Relaxed structures: TaC on BP(110)

The contact is strained to fit the semiconductor's face, in one or more orientations, and the learned potential PET-MAD chose the terminations. DFT then relaxed each cell, with the semiconductor's middle held.

A periodic cell with two interfaces (B23C16P23Ta18), relaxed in r2SCAN:
80
Lattice="3.2046 4.532 0 -3.2046 4.532 0 -0.0037 4.2399 32.2017" pbc="T T T"
P 0 3.399 0.801
B -1.602 6.798 0.801
B 1.602 6.798 0.801
P 0 7.931 0.801
B 0 4.532 2.403
P -1.602 5.665 2.403
P 1.602 5.665 2.403
B 0 9.064 2.403
P 0 3.399 4.006
B -1.602 6.798 4.006
B 1.602 6.798 4.006
P 0 7.931 4.006
B 0.006 4.54 5.609
P -1.603 5.652 5.633
P 1.601 5.658 5.576
B -0.008 9.072 5.609
B 1.601 6.8 7.129
P 0.015 3.385 7.179
P -0.018 7.918 7.179
B -1.603 6.686 7.275
P 1.602 5.745 8.741
B -1.603 5.782 8.827
Ta -1.603 3.622 9.291
Ta -1.604 7.962 9.289
C -0.005 3.558 10.746
Ta -0.027 5.811 10.704
C 0.004 8.09 10.746
Ta 0.024 10.343 10.704
Ta -1.603 8.075 12.249
C -1.603 5.802 12.283
C 1.601 5.806 12.27
Ta 1.602 8.053 12.26
C -0.002 3.534 13.832
C 0.001 8.066 13.832
Ta -0.01 5.796 13.856
Ta 0.008 10.329 13.857
C -1.603 5.804 15.402
C 1.602 5.803 15.404
Ta -1.603 8.061 15.399
Ta 1.601 8.077 15.408
C 0 3.533 16.971
Ta -0.002 5.8 16.956
C -0.002 8.065 16.971
Ta 0.001 10.332 16.956
C -1.603 5.808 18.537
C 1.601 5.809 18.533
Ta -1.603 8.062 18.553
Ta 1.602 8.062 18.556
C 0 3.563 20.058
Ta 0 5.808 20.129
C -0.001 8.095 20.058
Ta -0.002 10.34 20.129
Ta -1.603 8.078 21.498
Ta 1.601 8.081 21.498
C -1.603 5.77 21.758
C 1.601 5.771 21.756
B -1.603 6.385 23.259
B 1.601 6.384 23.258
P 0 7.618 23.474
P -0.001 12.15 23.474
B -0.002 4.247 25.017
B -0.002 8.779 25.017
P -1.604 9.899 24.963
P 1.601 9.898 24.964
B -1.605 6.513 26.578
B 1.6 6.514 26.579
P -0.003 7.646 26.602
P -0.002 12.178 26.602
B -0.004 4.24 28.196
B -0.004 8.772 28.196
P -1.606 9.905 28.196
P 1.599 9.905 28.196
B -1.606 6.506 29.798
B 1.599 6.506 29.798
P -0.004 7.639 29.798
P -0.004 12.171 29.798
B -0.004 4.24 31.401
B -0.004 8.772 31.401
P -1.606 9.905 31.401
P 1.599 9.905 31.401
